Relaxed structures: Fm-3m Pt(100) on P21/c As2S3(010)

12 cells of Pt(100) on 2 of As2S3(010), with [011] along [100]; the film is strained by +3.2% and +1.9% in the plane and −4.3% along its normal. The learned potential PET-MAD placed the film on the substrate, for up to three pairs of terminations. DFT then relaxed up to 6 Å on each side of the interface, with the rest of the substrate held and the rest of the film rigid, and the same atoms of each slab alone.

The interface (As32Pt72S48), relaxed in r2SCAN+rVV10:
152
Lattice="8.5155 0 0 -0.0884 11.4716 0 0 0 43.2" pbc="T T F"
S 0.107 9.723 7.465
S 4.365 9.723 7.465
S 0.158 4.653 7.56
S 4.416 4.653 7.56
As 1.598 11.314 8.141
As 5.856 11.314 8.141
As 1.663 3.079 8.242
As 5.921 3.079 8.242
S 2.47 7.175 8.465
S 6.727 7.175 8.465
S 0.378 1.438 9.187
S 4.636 1.438 9.187
As 3.75 8.818 9.443
As 8.007 8.818 9.443
As 3.77 5.612 9.502
As 8.028 5.612 9.502
S 2.23 10.385 10.09
S 6.487 10.385 10.09
S 2.284 4.006 10.215
S 6.541 4.006 10.215
S 2.025 7.484 12.272
S 6.282 7.484 12.272
S 2.08 1.14 12.452
S 6.338 1.14 12.452
As 0.55 5.888 13.003
As 4.808 5.888 13.003
As 0.57 2.692 13.126
As 4.828 2.692 13.126
S 3.926 10.07 13.27
S 8.184 10.07 13.27
S 1.842 4.334 14.105
S 6.099 4.334 14.105
As 2.655 8.428 14.249
As 6.912 8.428 14.249
As 2.724 0.152 14.373
As 6.981 0.152 14.373
S 4.164 6.875 14.923
S 8.422 6.875 14.923
S 4.198 1.748 15.103
S 8.455 1.748 15.103
S -0.028 9.724 17.077
S 4.229 9.724 17.077
S 0.005 4.596 17.257
S 4.263 4.596 17.257
As 1.446 11.32 17.807
As 5.704 11.32 17.807
As 1.515 3.043 17.931
As 5.772 3.043 17.931
S 2.328 7.137 18.075
S 6.585 7.137 18.075
S 0.243 1.402 18.91
S 4.501 1.402 18.91
As 3.599 8.779 19.054
As 7.857 8.779 19.054
As 3.619 5.584 19.177
As 7.877 5.584 19.177
S 2.09 10.332 19.728
S 6.347 10.332 19.728
S 2.145 3.988 19.907
S 6.403 3.988 19.907
S 6.45 7.319 21.824
S 1.945 7.365 21.877
S 1.693 1.151 22.16
S 6.769 1.192 22.288
As 0.729 5.71 22.396
As 5.071 2.665 22.503
As 4.878 5.995 22.452
As 0.37 2.772 22.755
S 8.323 10.012 23.006
S 3.478 10.22 22.993
S 6.127 4.345 23.521
S 2.064 4.215 23.73
As 6.478 11.046 23.993
As 2.593 0.369 24.148
As 7.223 8.356 24.133
As 2.468 8.555 24.371
S 4.221 1.991 24.643
S 4.524 7.531 24.599
S 8.425 6.445 24.668
S 0.021 2.254 25.239
Pt 1.532 3.825 26.024
Pt 7.097 0.554 26.111
Pt 1.362 0.591 26.188
Pt 1.541 6.568 26.24
Pt 4.401 0.402 26.299
Pt 4.292 3.506 26.332
Pt 4.246 6.192 26.346
Pt 7.035 3.486 26.393
Pt 6.973 6.254 26.419
Pt 4.271 9.184 26.381
Pt 1.385 9.282 26.409
Pt 7.122 9.251 26.376
Pt 2.832 2.056 28.211
Pt 2.828 4.884 28.233
Pt 2.83 10.703 28.236
Pt 0.054 2.007 28.256
Pt 5.705 1.966 28.273
Pt 5.654 4.835 28.286
Pt 0.067 4.879 28.258
Pt 2.833 7.73 28.302
Pt 5.676 7.748 28.313
Pt -0.008 7.761 28.288
Pt 5.678 10.631 28.289
Pt -0.034 10.662 28.302
Pt 4.289 0.603 30.148
Pt 7.126 3.437 30.148
Pt 7.095 6.296 30.15
Pt 1.42 9.216 30.146
Pt 4.233 9.202 30.148
Pt 1.475 0.61 30.152
Pt 7.144 0.589 30.173
Pt 4.262 3.442 30.154
Pt 1.442 3.456 30.161
Pt 1.413 6.318 30.157
Pt 4.256 6.305 30.158
Pt 7.084 9.184 30.166
Pt 0.032 2.021 32.014
Pt 2.871 2.021 32.014
Pt 5.709 2.021 32.014
Pt 0.01 4.889 32.014
Pt 2.849 4.889 32.014
Pt 5.687 4.889 32.014
Pt -0.012 7.757 32.014
Pt 2.827 7.757 32.014
Pt 5.665 7.757 32.014
Pt -0.034 10.624 32.014
Pt 2.804 10.624 32.014
Pt 5.643 10.624 32.014
Pt 1.465 0.587 33.893
Pt 4.303 0.587 33.893
Pt 7.142 0.587 33.893
Pt 1.443 3.455 33.893
Pt 4.281 3.455 33.893
Pt 7.12 3.455 33.893
Pt 1.421 6.323 33.893
Pt 4.259 6.323 33.893
Pt 7.098 6.323 33.893
Pt 1.399 9.191 33.893
Pt 4.237 9.191 33.893
Pt 7.076 9.191 33.893
Pt 0.036 2.023 35.724
Pt 2.875 2.023 35.724
Pt 5.713 2.023 35.724
Pt 0.014 4.891 35.724
Pt 2.852 4.891 35.724
Pt 5.691 4.891 35.724
Pt -0.008 7.759 35.724
Pt 2.83 7.759 35.724
Pt 5.669 7.759 35.724
Pt -0.03 10.627 35.724
Pt 2.808 10.627 35.724
Pt 5.647 10.627 35.724

The strained slab of Fm-3m Pt(100) alone (Pt72), relaxed in r2SCAN+rVV10:
72
Lattice="8.5155 0 0 -0.0884 11.4716 0 0 0 22.4" pbc="T T F"
Pt 1.482 0.576 6.568
Pt 4.32 0.576 6.568
Pt 7.159 0.575 6.568
Pt 1.46 3.445 6.568
Pt 4.298 3.445 6.568
Pt 7.137 3.445 6.568
Pt 1.437 6.312 6.568
Pt 4.276 6.312 6.568
Pt 7.115 6.312 6.568
Pt 1.415 9.179 6.568
Pt 4.254 9.179 6.568
Pt 7.092 9.179 6.568
Pt 0.051 2.01 8.409
Pt 2.89 2.01 8.409
Pt 5.728 2.01 8.409
Pt 0.029 4.878 8.41
Pt 2.868 4.878 8.41
Pt 5.706 4.878 8.41
Pt 0.007 7.746 8.41
Pt 2.846 7.745 8.41
Pt 5.684 7.746 8.41
Pt -0.015 10.613 8.41
Pt 2.824 10.613 8.41
Pt 5.662 10.613 8.41
Pt 1.481 0.576 10.275
Pt 4.319 0.576 10.275
Pt 7.158 0.576 10.274
Pt 1.459 3.443 10.275
Pt 4.297 3.443 10.275
Pt 7.136 3.443 10.275
Pt 1.437 6.311 10.275
Pt 4.275 6.312 10.275
Pt 7.114 6.312 10.275
Pt 1.414 9.18 10.275
Pt 4.253 9.179 10.275
Pt 7.091 9.179 10.275
Pt 0.05 2.009 12.139
Pt 2.889 2.009 12.139
Pt 5.727 2.009 12.139
Pt 0.028 4.877 12.139
Pt 2.867 4.877 12.139
Pt 5.705 4.877 12.139
Pt 0.006 7.745 12.139
Pt 2.845 7.745 12.139
Pt 5.683 7.745 12.139
Pt -0.016 10.613 12.139
Pt 2.822 10.613 12.139
Pt 5.661 10.613 12.139
Pt 1.483 0.575 14.018
Pt 4.321 0.575 14.018
Pt 7.16 0.575 14.018
Pt 1.461 3.443 14.018
Pt 4.299 3.443 14.018
Pt 7.138 3.443 14.018
Pt 1.439 6.311 14.018
Pt 4.277 6.311 14.018
Pt 7.116 6.311 14.018
Pt 1.416 9.179 14.018
Pt 4.255 9.179 14.018
Pt 7.094 9.179 14.018
Pt 0.054 2.011 15.849
Pt 2.893 2.011 15.849
Pt 5.731 2.011 15.849
Pt 0.032 4.879 15.849
Pt 2.87 4.879 15.849
Pt 5.709 4.879 15.849
Pt 0.01 7.747 15.849
Pt 2.848 7.747 15.849
Pt 5.687 7.747 15.849
Pt -0.012 10.615 15.849
Pt 2.826 10.615 15.849
Pt 5.665 10.615 15.849
